Relaxed structures from a DFT study of these cases:
- tricarbonyl(trimethylenemethane)ruthenium adsorbed on a full inhibitor layer of butylphosphonic acid (bound by BuPO3H2 → PC4H10O3* + ½ H2; 5.9 per nm²) on bare Mo(110)
- the reaction [C4H10O3P]* + Ru(tmm)(CO)3 → [C4H10O3P]Ru(tmm)(CO)2* + CO (Ru(tmm)(CO)3 = tricarbonyl(trimethylenemethane)ruthenium) at a full inhibitor layer of butylphosphonic acid (bound by BuPO3H2 → PC4H10O3* + ½ H2; 5.9 per nm²) on bare Mo(110)
- the reaction Ru(tmm)(CO)3 → Ru(tmm)(CO)2* + CO* (Ru(tmm)(CO)3 = tricarbonyl(trimethylenemethane)ruthenium) at a full inhibitor layer of butylphosphonic acid (bound by BuPO3H2 → PC4H10O3* + ½ H2; 5.9 per nm²) on bare Mo(110)
- the reaction Ru(tmm)(CO)3 → C7H5O3Ru* + H* (by C-H scission; Ru(tmm)(CO)3 = tricarbonyl(trimethylenemethane)ruthenium) at a full inhibitor layer of butylphosphonic acid (bound by BuPO3H2 → PC4H10O3* + ½ H2; 5.9 per nm²) on bare Mo(110)
- tricarbonyl(trimethylenemethane)ruthenium adsorbed on a full inhibitor layer of butylphosphonic acid (bound by BuPO3H2 → PC4H10O3* + ½ H2; 5.9 per nm²), less one molecule per cell, on bare Mo(110)
- the reaction [C4H10O3P]* + Ru(tmm)(CO)3 → [C4H10O3P]Ru(tmm)(CO)2* + CO (Ru(tmm)(CO)3 = tricarbonyl(trimethylenemethane)ruthenium) at a full inhibitor layer of butylphosphonic acid (bound by BuPO3H2 → PC4H10O3* + ½ H2; 5.9 per nm²), less one molecule per cell, on bare Mo(110)
- the reaction Ru(tmm)(CO)3 → C7H5O3Ru* + H* (by C-H scission; Ru(tmm)(CO)3 = tricarbonyl(trimethylenemethane)ruthenium) at a full inhibitor layer of butylphosphonic acid (bound by BuPO3H2 → PC4H10O3* + ½ H2; 5.9 per nm²), less one molecule per cell, on bare Mo(110)
- the reaction Ru(tmm)(CO)3 → Ru(tmm)(CO)2* + CO* (Ru(tmm)(CO)3 = tricarbonyl(trimethylenemethane)ruthenium) at a full inhibitor layer of butylphosphonic acid (bound by BuPO3H2 → PC4H10O3* + ½ H2; 5.9 per nm²), less one molecule per cell, on bare Mo(110)

They can include metastable forms and reference structures, such as a clean host or a free molecule. Learned potentials proposed many of the starting structures, and made any amorphous part.

A slab (C43H96Mo88O30P9Ru), relaxed in r2SCAN+rVV10 with the first 44 atoms held:
267
Lattice="12.9631 0 0 -6.1003 11.8623 0 0 0 35" pbc="T T F"
Mo 6.482 0 6
Mo 9.15 0.539 6
Mo 11.819 1.078 6
Mo 1.525 1.618 6
Mo 4.194 2.157 6
Mo 6.863 2.696 6
Mo 9.532 3.235 6
Mo -0.762 3.774 6
Mo 1.906 4.314 6
Mo 4.575 4.853 6
Mo 7.244 5.392 6
Mo -3.05 5.931 6
Mo -0.381 6.47 6
Mo 2.288 7.01 6
Mo 4.957 7.549 6
Mo 7.625 8.088 6
Mo -2.669 8.627 6
Mo 0 9.166 6
Mo 2.669 9.706 6
Mo 5.338 10.245 6
Mo -4.957 10.784 6
Mo -2.288 11.323 6
Mo 0 0 8.223
Mo 2.669 0.539 8.223
Mo 5.338 1.078 8.223
Mo 8.007 1.618 8.223
Mo 10.676 2.157 8.223
Mo 0.381 2.696 8.223
Mo 3.05 3.235 8.223
Mo 5.719 3.774 8.223
Mo 8.388 4.314 8.223
Mo -1.906 4.853 8.223
Mo 0.763 5.392 8.223
Mo 3.431 5.931 8.223
Mo 6.1 6.47 8.223
Mo 8.769 7.01 8.223
Mo -1.525 7.549 8.223
Mo 1.144 8.088 8.223
Mo 3.813 8.627 8.223
Mo 6.482 9.166 8.223
Mo -3.813 9.706 8.223
Mo -1.144 10.245 8.223
Mo 1.525 10.784 8.223
Mo 4.194 11.323 8.223
Mo 9.525 3.233 10.449
Mo 7.246 5.38 10.444
Mo -0.398 6.468 10.437
Mo 2.285 6.99 10.44
Mo -2.673 8.621 10.449
Mo 2.669 9.721 10.434
Mo 5.351 10.252 10.439
Mo -2.293 11.342 10.429
Mo 6.488 0.003 10.455
Mo 9.146 0.533 10.485
Mo 11.82 1.085 10.45
Mo 1.53 1.625 10.452
Mo 4.203 2.166 10.466
Mo 6.86 2.692 10.466
Mo -0.764 3.77 10.455
Mo 1.909 4.315 10.482
Mo 4.57 4.854 10.46
Mo -3.047 5.932 10.476
Mo 4.965 7.548 10.452
Mo 7.63 8.098 10.45
Mo -0.003 9.16 10.453
Mo -4.961 10.783 10.478
Mo 6.09 6.48 12.548
Mo 1.116 8.069 12.517
Mo 3.848 8.64 12.49
Mo -1.131 10.245 12.511
Mo 2.679 0.594 12.62
Mo 5.326 1.059 12.631
Mo 8.034 1.552 12.598
Mo 10.688 2.176 12.616
Mo 0.383 2.658 12.646
Mo 3.021 3.304 12.606
Mo 5.739 3.787 12.628
Mo -1.948 4.904 12.581
Mo 0.73 5.409 12.593
Mo 8.763 7.017 12.582
Mo -3.805 9.72 12.597
Mo 4.204 11.311 12.613
Mo -6.064 11.827 12.577
Mo 8.394 4.251 12.651
Mo 3.446 5.945 12.704
Mo -1.511 7.562 12.748
Mo 6.471 9.144 12.731
Mo 1.524 10.735 12.714
O -1.173 9.094 14.409
O 7.847 0.16 14.516
O 3.72 7.668 14.493
O 6.197 7.708 14.533
O 1.318 9.135 14.518
O 6.74 10.515 14.478
O 3.12 4.71 14.597
O -1.838 6.288 14.613
O 10.798 2.383 14.741
O 0.667 5.219 14.746
O 5.289 0.91 14.842
O 2.804 1.134 14.754
O 0.336 2.364 14.798
O 5.801 3.823 14.792
O 8.321 3.761 14.77
O 8.682 6.79 14.766
O -3.808 9.975 14.827
O 4.138 11.416 14.842
P 0.029 9.3 15.346
H 2.63 7.195 15.397
P 4.951 7.941 15.393
H 4.68 10.178 15.391
H -0.208 11.51 15.394
H 1.633 0.649 15.533
H -0.466 4.699 15.521
P 1.98 5.157 15.521
H 7.63 6.133 15.489
P -5.091 10.457 15.515
P 8.97 0.048 15.556
P 4.039 1.269 15.645
H 9.658 2.05 15.576
P -0.922 2.615 15.604
H 4.724 3.295 15.575
P 7.084 4.047 15.603
P -2.969 6.725 15.551
H -3.037 8.887 15.568
O 4.872 9.362 15.987
O -0.055 10.702 15.995
O 1.135 0.008 16.146
O -0.978 4.076 16.142
O 7.107 5.511 16.117
O 2.237 6.582 16.097
O 9.133 1.444 16.212
O 4.155 2.708 16.204
O -2.742 8.132 16.178
H -0.332 7.288 16.574
H 4.628 5.966 16.688
H 7.276 8.489 16.744
H 1.544 3.217 16.838
H 9.593 4.733 16.8
C 0.042 8.281 16.834
H 2.29 9.923 16.799
H 11.605 0.675 16.917
H 6.693 2.098 16.903
C 4.938 6.986 16.92
H -2.539 11.168 16.919
C 7.657 9.474 17.007
C 2.67 10.912 17.048
C 11.973 1.679 17.142
C 7.026 3.111 17.138
C 1.904 4.224 17.053
C 9.935 5.737 17.052
H 1.095 8.131 17.074
C 3.925 0.306 17.162
H 5.98 6.901 17.223
H 2.949 4.102 17.343
H -1.983 5.616 17.344
H -4.271 9.301 17.32
H 3.712 10.752 17.343
H 4.959 0.176 17.491
H 0.048 1.548 17.453
H 8.063 3.012 17.464
H 3.107 7.765 17.813
H -1.697 9.127 17.826
H 0.096 5.029 17.942
H 5.86 10.248 17.944
H 2.094 1.105 18.012
H 10.156 2.528 17.971
H 5.169 3.887 17.955
H 8.116 6.497 17.962
H 0.883 11.662 18.018
C 4.144 7.572 18.089
C -0.666 8.87 18.059
C 1.145 4.883 18.204
C 9.163 6.339 18.227
C 6.916 10.103 18.184
C 1.946 11.536 18.237
C 3.131 0.931 18.307
C 11.186 2.332 18.277
C 6.202 3.724 18.27
H 8.448 0.673 18.427
H 1.563 5.874 18.396
H 4.574 8.534 18.379
H -0.172 9.799 18.35
H -5.633 11.094 18.388
H -1.336 3.303 18.516
H 6.61 4.705 18.529
H -3.385 7.321 18.472
H 3.556 1.909 18.556
H -1.103 6.95 18.923
H 3.783 5.643 18.959
H 5.818 1.836 19.221
H 8.867 4.438 19.187
C -0.646 7.896 19.231
H 6.686 8.224 19.212
H 10.746 0.479 19.278
H 0.859 3.028 19.255
C 4.178 6.615 19.273
H 1.762 9.66 19.286
H -3.367 10.915 19.269
C 9.245 5.433 19.45
C 7.053 9.233 19.43
C 3.162 0.027 19.534
C 11.175 1.457 19.524
C 6.215 2.82 19.498
C 1.237 4.035 19.468
H 0.391 7.652 19.487
C 2.119 10.676 19.487
H 5.219 6.43 19.564
H 2.292 3.903 19.737
H -2.665 5.287 19.718
H 8.117 9.114 19.669
H 3.189 10.576 19.706
H 12.208 1.259 19.836
H 7.253 2.646 19.803
H -1.895 11.69 19.806
H 2.356 7.329 20.2
H -2.399 8.69 20.227
H 9.365 2.276 20.384
H 4.381 3.553 20.392
H -0.578 4.774 20.394
H 7.422 6.117 20.408
H 5.25 9.911 20.419
H 1.373 0.808 20.475
C 3.395 7.124 20.469
C -1.361 8.435 20.461
H 0.336 11.388 20.493
C 0.477 4.631 20.645
C 8.479 5.973 20.648
C 6.316 9.8 20.632
C 2.42 0.615 20.724
C 10.403 2.089 20.673
C 5.425 3.384 20.67
C 1.401 11.249 20.7
H -0.877 9.341 20.833
H 0.878 5.606 20.926
H 3.82 8.055 20.854
H 6.695 10.789 20.901
H 7.912 0.36 20.978
H 2.863 1.566 21.031
H 10.838 3.051 20.954
H 5.834 4.342 21
H 8.875 6.941 20.966
H 3.388 6.393 21.281
H -1.368 7.703 21.271
H 5.436 2.703 21.524
H 0.525 3.981 21.522
H 8.533 5.291 21.5
H 6.418 9.152 21.505
H 10.396 1.449 21.555
H 1.487 10.588 21.567
H -3.661 11.803 21.583
O 4.259 11.107 22.838
O 1.164 7.71 22.876
O 5.714 6.72 22.988
C 2.128 8.014 23.412
C 4.048 10.124 23.385
C 4.944 7.405 23.484
Ru 3.69 8.536 24.385
C 2.623 9.527 26.089
C 3.365 7.233 26.18
C 4.981 9.023 26.151
H 1.588 9.225 26.191
H 5.231 10.074 26.234
H 2.819 10.588 26.17
H 4.143 6.496 26.332
H 2.347 6.879 26.284
H 5.796 8.327 26.303
C 3.65 8.605 26.463

A slab (C43H96Mo88O30P9Ru), relaxed in r2SCAN+rVV10 with the first 44 atoms held:
267
Lattice="12.9631 0 0 -6.1003 11.8623 0 0 0 35" pbc="T T F"
Mo 6.482 0 6
Mo 9.15 0.539 6
Mo 11.819 1.078 6
Mo 1.525 1.618 6
Mo 4.194 2.157 6
Mo 6.863 2.696 6
Mo 9.532 3.235 6
Mo -0.762 3.774 6
Mo 1.906 4.314 6
Mo 4.575 4.853 6
Mo 7.244 5.392 6
Mo -3.05 5.931 6
Mo -0.381 6.47 6
Mo 2.288 7.01 6
Mo 4.957 7.549 6
Mo 7.625 8.088 6
Mo -2.669 8.627 6
Mo 0 9.166 6
Mo 2.669 9.706 6
Mo 5.338 10.245 6
Mo -4.957 10.784 6
Mo -2.288 11.323 6
Mo 0 0 8.223
Mo 2.669 0.539 8.223
Mo 5.338 1.078 8.223
Mo 8.007 1.618 8.223
Mo 10.676 2.157 8.223
Mo 0.381 2.696 8.223
Mo 3.05 3.235 8.223
Mo 5.719 3.774 8.223
Mo 8.388 4.314 8.223
Mo -1.906 4.853 8.223
Mo 0.763 5.392 8.223
Mo 3.431 5.931 8.223
Mo 6.1 6.47 8.223
Mo 8.769 7.01 8.223
Mo -1.525 7.549 8.223
Mo 1.144 8.088 8.223
Mo 3.813 8.627 8.223
Mo 6.482 9.166 8.223
Mo -3.813 9.706 8.223
Mo -1.144 10.245 8.223
Mo 1.525 10.784 8.223
Mo 4.194 11.323 8.223
Mo 4.56 4.851 10.444
Mo 7.245 5.373 10.437
Mo 2.281 7.002 10.446
Mo 7.632 8.094 10.443
Mo 2.666 9.725 10.422
Mo 5.351 10.248 10.442
Mo -2.291 11.332 10.439
Mo 6.493 0.013 10.462
Mo 9.163 0.549 10.473
Mo 11.823 1.081 10.456
Mo 1.523 1.62 10.45
Mo 4.192 2.156 10.457
Mo 6.855 2.688 10.475
Mo 9.523 3.229 10.466
Mo -0.763 3.772 10.452
Mo 1.91 4.317 10.477
Mo -3.038 5.937 10.466
Mo -0.383 6.479 10.455
Mo 4.959 7.542 10.453
Mo -2.668 8.625 10.452
Mo -0.01 9.16 10.462
Mo -4.962 10.777 10.478
Mo 6.097 6.452 12.524
Mo 3.828 8.639 12.488
Mo 2.672 0.57 12.618
Mo 5.324 1.05 12.631
Mo 10.711 2.168 12.624
Mo 3.014 3.302 12.591
Mo 5.684 3.778 12.599
Mo 8.413 4.263 12.602
Mo -1.941 4.896 12.583
Mo 0.746 5.413 12.586
Mo 8.779 7.006 12.566
Mo 1.142 8.112 12.582
Mo -3.809 9.702 12.605
Mo -1.108 10.224 12.554
Mo 1.519 10.824 12.587
Mo 4.213 11.311 12.611
Mo -6.068 11.802 12.583
Mo 8.006 1.619 12.688
Mo 0.388 2.651 12.652
Mo 3.442 5.953 12.737
Mo -1.526 7.552 12.744
Mo 6.474 9.121 12.721
O 3.757 7.5 14.376
O 6.231 7.613 14.477
O -1.2 9.016 14.466
O 6.7 10.447 14.49
O 8.16 3.248 14.588
O 3.112 4.716 14.617
O -1.825 6.246 14.608
O 1.734 11.83 14.558
O 2.778 0.903 14.749
O 8.673 6.599 14.739
O 5.272 0.741 14.835
O 0.36 2.326 14.8
O 10.811 2.323 14.772
O 5.695 3.708 14.765
O 0.673 5.257 14.76
O 1.227 8.531 14.799
O -3.862 9.881 14.845
O 4.142 11.247 14.817
P 4.948 7.755 15.314
H 7.732 5.793 15.417
H 4.668 9.98 15.366
H -0.116 11.255 15.414
H 4.607 3.152 15.529
P 7.029 3.704 15.518
H -0.429 4.671 15.511
P 1.982 5.174 15.545
P -2.983 6.624 15.539
P -0.049 9.036 15.482
P -5.145 10.363 15.537
H 1.608 0.526 15.56
P 4.014 1.088 15.626
H 9.743 1.845 15.593
P -0.895 2.579 15.614
H 1.958 7.34 15.55
H -3.143 8.798 15.554
P 2.886 11.721 15.564
O 4.829 9.156 15.955
O 0.035 10.487 16.041
O 4.056 2.546 16.149
O -0.943 4.044 16.132
O 7.285 5.128 16.066
O 9.208 1.24 16.23
O 2.209 6.586 16.167
O -2.839 8.037 16.166
O -5.013 11.772 16.181
H 4.619 5.743 16.538
H 6.587 1.761 16.821
H 1.587 3.193 16.808
H 9.641 4.615 16.785
C 4.997 6.735 16.794
H -0.511 7.116 16.823
H 7.205 8.388 16.761
H 2.33 9.719 16.793
H 11.662 0.637 16.924
H -2.549 11.01 16.93
C 6.95 2.766 17.046
C 9.944 5.63 17.039
H 6.053 6.584 17.016
C -0.162 8.126 17.041
C 7.594 9.37 17.024
C 2.703 10.709 17.049
C 1.932 4.197 17.054
C 3.923 0.149 17.158
C 12.008 1.647 17.153
H 2.981 4.074 17.331
H 0.889 7.999 17.321
H -4.335 9.192 17.334
H 3.746 10.56 17.344
H 7.99 2.64 17.351
H -1.978 5.549 17.354
H 4.96 0.015 17.476
H 0.083 1.538 17.476
H 3.272 7.596 17.797
H 5.133 3.587 17.911
H 8.082 6.347 17.908
H 2.106 0.979 18.004
H 10.168 2.469 17.961
H 0.123 4.957 17.977
C 4.303 7.325 18.024
H -1.934 8.941 17.995
H 5.796 10.114 17.982
H 0.915 11.472 18.012
C 6.174 3.417 18.192
C 1.174 4.809 18.231
C 9.124 6.197 18.199
C -0.887 8.749 18.231
C 6.86 10.002 18.203
C 1.973 11.324 18.239
C 3.141 0.795 18.301
C 11.194 2.278 18.281
H 4.805 8.249 18.317
H 6.607 4.397 18.411
H 7.25 11.009 18.38
H 8.492 0.45 18.452
H 3.578 1.769 18.54
H -1.34 3.249 18.544
H 1.585 5.797 18.456
H -3.446 7.179 18.479
H -0.436 9.717 18.468
H 3.875 5.398 18.871
H 8.79 4.282 19.113
H 10.745 0.406 19.239
H 5.807 1.557 19.206
H 0.896 2.923 19.228
C 4.316 6.347 19.189
H -1.218 6.855 19.194
H 6.718 8.137 19.28
H 1.699 9.448 19.264
H -3.379 10.793 19.279
C 6.223 2.543 19.441
C 9.184 5.262 19.402
C 11.173 1.378 19.511
C 1.275 3.923 19.468
H 5.351 6.114 19.466
C -0.803 7.836 19.451
C 7.05 9.165 19.465
C 2.114 10.441 19.475
C -2.942 11.765 19.536
H 7.27 2.364 19.712
H 2.331 3.784 19.726
H 10.234 5.09 19.67
H 0.249 7.655 19.703
H 8.122 9.09 19.685
H 3.18 10.28 19.68
H 12.204 1.172 19.823
H -1.901 11.557 19.816
H 2.532 7.124 20.136
H 9.361 2.183 20.385
H 4.434 3.327 20.381
H -0.535 4.631 20.427
H 7.374 5.96 20.373
C 3.564 6.877 20.397
H -2.579 8.596 20.433
H 1.376 0.715 20.462
H 5.243 9.8 20.478
H 0.38 11.228 20.512
C 5.483 3.145 20.627
C 8.427 5.79 20.611
C 2.418 0.508 20.719
C 10.397 1.981 20.673
C 0.522 4.486 20.664
C -1.529 8.397 20.665
C 6.318 9.736 20.669
C 1.44 11.037 20.703
H 4.029 7.789 20.782
H 5.921 4.102 20.923
H 8.841 6.743 20.95
H 6.664 10.745 20.903
H 8.001 0.126 20.978
H 2.873 1.453 21.025
H 10.836 2.931 20.987
H 0.923 5.457 20.963
H -1.081 9.339 20.991
H 3.537 6.144 21.207
H 8.468 5.09 21.448
H 10.382 1.314 21.535
H 5.513 2.481 21.493
H 0.581 3.817 21.526
H -1.494 7.703 21.506
H 6.465 9.116 21.557
H 1.506 10.369 21.564
H -3.679 11.698 21.581
O 1.239 7.648 22.636
O 5.797 6.635 22.984
O 4.336 11.04 22.979
C 2.176 7.916 23.236
C 4.094 10.025 23.448
C 4.99 7.296 23.454
Ru 3.676 8.38 24.328
H 2.215 6.615 26.032
C 3.237 6.972 26.015
H 1.46 8.963 26.032
C 2.498 9.268 26.015
H 4.005 6.225 26.173
C 4.849 8.758 26.199
H 2.687 10.322 26.174
H 5.653 8.051 26.362
C 3.501 8.323 26.399
H 5.09 9.8 26.363

A slab (C39H86Mo88O27P8Ru), relaxed in r2SCAN+rVV10 with the first 44 atoms held:
249
Lattice="12.9631 0 0 -6.1003 11.8623 0 0 0 32.5" pbc="T T F"
Mo 6.482 0 6
Mo 9.15 0.539 6
Mo 11.819 1.078 6
Mo 1.525 1.618 6
Mo 4.194 2.157 6
Mo 6.863 2.696 6
Mo 9.532 3.235 6
Mo -0.762 3.774 6
Mo 1.906 4.314 6
Mo 4.575 4.853 6
Mo 7.244 5.392 6
Mo -3.05 5.931 6
Mo -0.381 6.47 6
Mo 2.288 7.01 6
Mo 4.957 7.549 6
Mo 7.625 8.088 6
Mo -2.669 8.627 6
Mo 0 9.166 6
Mo 2.669 9.706 6
Mo 5.338 10.245 6
Mo -4.957 10.784 6
Mo -2.288 11.323 6
Mo 0 0 8.223
Mo 2.669 0.539 8.223
Mo 5.338 1.078 8.223
Mo 8.007 1.618 8.223
Mo 10.676 2.157 8.223
Mo 0.381 2.696 8.223
Mo 3.05 3.235 8.223
Mo 5.719 3.774 8.223
Mo 8.388 4.314 8.223
Mo -1.906 4.853 8.223
Mo 0.763 5.392 8.223
Mo 3.431 5.931 8.223
Mo 6.1 6.47 8.223
Mo 8.769 7.01 8.223
Mo -1.525 7.549 8.223
Mo 1.144 8.088 8.223
Mo 3.813 8.627 8.223
Mo 6.482 9.166 8.223
Mo -3.813 9.706 8.223
Mo -1.144 10.245 8.223
Mo 1.525 10.784 8.223
Mo 4.194 11.323 8.223
Mo 4.198 2.152 10.45
Mo 4.57 4.867 10.419
Mo 7.242 5.377 10.436
Mo 2.286 7.011 10.439
Mo 4.95 7.55 10.448
Mo 7.631 8.091 10.43
Mo -2.667 8.619 10.443
Mo 5.347 10.246 10.443
Mo -2.286 11.327 10.443
Mo 6.491 0.009 10.49
Mo 9.156 0.53 10.502
Mo 11.816 1.079 10.469
Mo 1.525 1.613 10.451
Mo 6.88 2.699 10.484
Mo 9.527 3.228 10.487
Mo -0.758 3.768 10.452
Mo 1.897 4.318 10.465
Mo 9.917 5.913 10.461
Mo -0.39 6.474 10.455
Mo -0.002 9.165 10.477
Mo 2.668 9.722 10.469
Mo -4.957 10.793 10.456
Mo 5.722 3.822 12.513
Mo 8.785 6.977 12.487
Mo 2.724 0.595 12.588
Mo 5.261 1.119 12.639
Mo 0.426 2.661 12.629
Mo 3.003 3.298 12.559
Mo -1.902 4.878 12.585
Mo 0.736 5.435 12.62
Mo 3.478 5.916 12.596
Mo 6.024 6.457 12.574
Mo 1.147 8.095 12.569
Mo 3.805 8.615 12.599
Mo 6.559 9.104 12.558
Mo -3.868 9.707 12.611
Mo -1.143 10.283 12.553
Mo 4.264 11.287 12.641
Mo 6.872 11.795 12.637
Mo 8.067 1.577 12.668
Mo 10.742 2.191 12.673
Mo 8.367 4.309 12.735
Mo -1.585 7.55 12.737
Mo 1.464 10.795 12.756
O 5.507 2.609 14.403
O 6.408 7.821 14.402
O -1.377 8.965 14.406
O 8.47 5.865 14.474
O 7.897 0.061 14.637
O 8.025 2.95 14.564
O 3.305 4.919 14.568
O -1.99 6.106 14.604
O 1.126 9.147 14.583
O 0.586 2.438 14.832
O 3.999 8.448 14.836
O -3.852 9.939 14.801
O 4.24 11.332 14.759
O 2.488 0.631 14.908
H 1.846 1.414 14.94
O 11.002 2.409 14.877
O 0.841 5.436 14.855
O -5.89 11.506 14.954
H -0.497 11.346 15.158
P 6.68 3.037 15.298
H 7.002 5.156 15.261
P -0.2 9.266 15.339
P 9.663 6.223 15.391
H -3.593 8.443 15.44
P -4.461 11.201 15.378
P 2.221 5.435 15.518
H 3.01 7.523 15.452
P 5.388 8.288 15.455
H 6.085 10.383 15.545
P 3.014 11.722 15.56
P -0.677 2.635 15.675
H -0.171 4.724 15.651
H 9.905 1.811 15.757
O 6.489 4.517 15.813
O -0.442 10.72 15.926
O -3.518 7.638 16.026
O 2.527 6.865 16.061
O 5.875 9.601 16.137
O -0.662 4.075 16.274
O 9.37 1.191 16.351
H -0.482 7.223 16.399
H 6.677 1.038 16.501
H 9.511 4.151 16.475
H 5.012 6.207 16.523
H 2.423 9.624 16.499
H 11.981 0.603 16.83
C 6.585 2.082 16.798
H 1.891 3.475 16.837
C 9.673 5.171 16.843
C 5.425 7.165 16.843
C -0.211 8.214 16.784
H 4.428 2.216 16.877
C 2.797 10.559 16.915
C 2.267 4.48 17.044
H 6.493 7.003 17.025
C -0.657 1.598 17.141
H 0.826 8.126 17.116
C -4.12 11.193 17.147
H -2.264 5.186 17.209
H 3.832 10.363 17.219
H -3.06 10.91 17.188
H 3.333 4.378 17.272
H 0.392 1.515 17.439
H 7.454 2.317 17.416
H 1.944 0.372 17.477
C 5.281 2.302 17.561
H -2.151 8.724 17.603
H 7.678 5.37 17.677
H 8.088 9.269 17.776
H 0.937 11.138 17.845
H 3.697 7.87 17.93
C -1.118 8.627 17.945
H 10.496 2.406 18.003
H 5.26 3.319 17.971
H 0.479 5.264 17.96
C 8.716 5.507 17.989
H 6.96 10.584 18.007
C 4.753 7.665 18.12
C -4.946 10.319 18.082
C 1.987 11.028 18.121
H 5.057 0.286 18.248
C 1.53 5.126 18.22
C 11.487 2.094 18.33
H 8.832 6.558 18.274
H -0.809 9.608 18.323
H 8.434 0.156 18.436
H 1.945 6.124 18.398
H 5.212 8.61 18.432
C 5.129 1.287 18.687
H -1.316 6.614 18.657
H -0.997 2.975 18.77
H 10.857 0.131 18.909
H 8.929 3.565 18.876
H 4.471 5.685 18.905
H 3.004 1.611 18.955
H 1.785 9.062 18.978
C -1.04 7.594 19.063
C 8.999 4.611 19.192
C 4.881 6.645 19.244
H 6.036 1.288 19.304
H 1.3 3.277 19.302
C 2.099 10.063 19.296
C 11.341 0.997 19.379
H 5.942 6.468 19.442
H 0.003 7.498 19.385
C 1.622 4.307 19.502
H 10.039 4.756 19.51
C -4.494 10.473 19.529
C 3.917 1.569 19.555
H 3.151 9.967 19.589
H -3.436 10.199 19.611
H 12.335 0.662 19.692
H 2.669 4.242 19.815
H -4.557 11.529 19.813
H -2.973 7.948 19.979
H 4.019 2.532 20.057
H 7.029 4.596 20.102
H 7.639 8.581 20.199
H 0.21 10.591 20.221
H 3.779 0.805 20.32
H 9.518 1.707 20.314
C -1.919 7.907 20.263
C 8.06 4.841 20.367
H -0.275 4.912 20.364
H 3.117 7.248 20.35
C 4.183 7.078 20.525
C 7.626 9.638 20.482
H 6.583 9.968 20.462
C 1.266 10.504 20.493
C 10.54 1.439 20.595
C 0.785 4.886 20.635
H 8.081 5.884 20.695
H -1.654 8.871 20.707
H 1.09 5.909 20.868
H 4.605 8.013 20.904
H 1.594 11.483 20.854
H -1.813 7.146 21.04
H 10.995 2.315 21.065
H 8.337 4.219 21.221
H 10.484 0.649 21.347
H 4.279 6.324 21.309
H 1.341 9.796 21.322
H 0.881 4.294 21.547
H -4.983 9.71 21.513
O 0.883 1.514 21.65
H -2.549 10.864 22.04
H -0.907 11.643 22.321
C 1.745 1.474 22.402
O 4.962 3.512 22.426
C -1.901 11.433 22.698
C 4.281 2.709 22.875
Ru 3.19 1.338 23.644
H -4.143 10.635 23.899
C -2.102 11.339 24.11
C -3.467 11.212 24.518
H 5.791 0.608 24.569
C 4.784 0.378 24.894
C 2.418 2.424 25.016
H -3.701 11.249 25.574
O 1.963 3.045 25.862
H 4.603 0.437 25.96
